Relaxed structures from a DFT study of the gas-phase protolysis Ir(MeCp)(chd) + HI → Ir(chd)I + MeCpH; MeCpH: 1-methylcyclopentadiene, chd: 1,3-cyclohexadiene

They can include metastable forms and fragments. Learned potentials proposed many of the starting structures.

The products' complex (12 C, 16 H, 1 I and 1 Ir atoms, singlet), relaxed in ωB97X-D3(BJ):
30
pbc="F F F"
Ir 0.053 -0.113 0.301
C -2.183 2.083 -0.784
H -2.909 2.854 -0.473
H -1.456 2.544 -1.469
H -2.731 1.302 -1.334
C -1.505 1.483 0.41
C -2.269 0.786 1.536
H -2.792 1.508 2.196
C -1.053 0.147 2.192
H -1.11 -0.613 2.974
C 0.03 1.068 2.086
H 0.919 1.122 2.716
C -0.261 1.917 0.951
H 0.376 2.713 0.562
C 1.903 0.337 -0.682
H 2.263 1.369 -0.689
C 2.152 -0.529 0.437
H 2.708 -0.18 1.31
C 1.463 -1.779 0.383
H 1.472 -2.381 1.297
C 1.46 -2.564 -0.92
H 0.686 -3.341 -0.863
H 2.43 -3.08 -1.019
C 1.199 -1.636 -2.12
H 2.037 -1.667 -2.837
H 0.299 -1.955 -2.663
C 1.011 -0.198 -1.661
H 0.65 0.499 -2.425
I -1.845 -1.753 -0.577
H -2.995 0.055 1.164
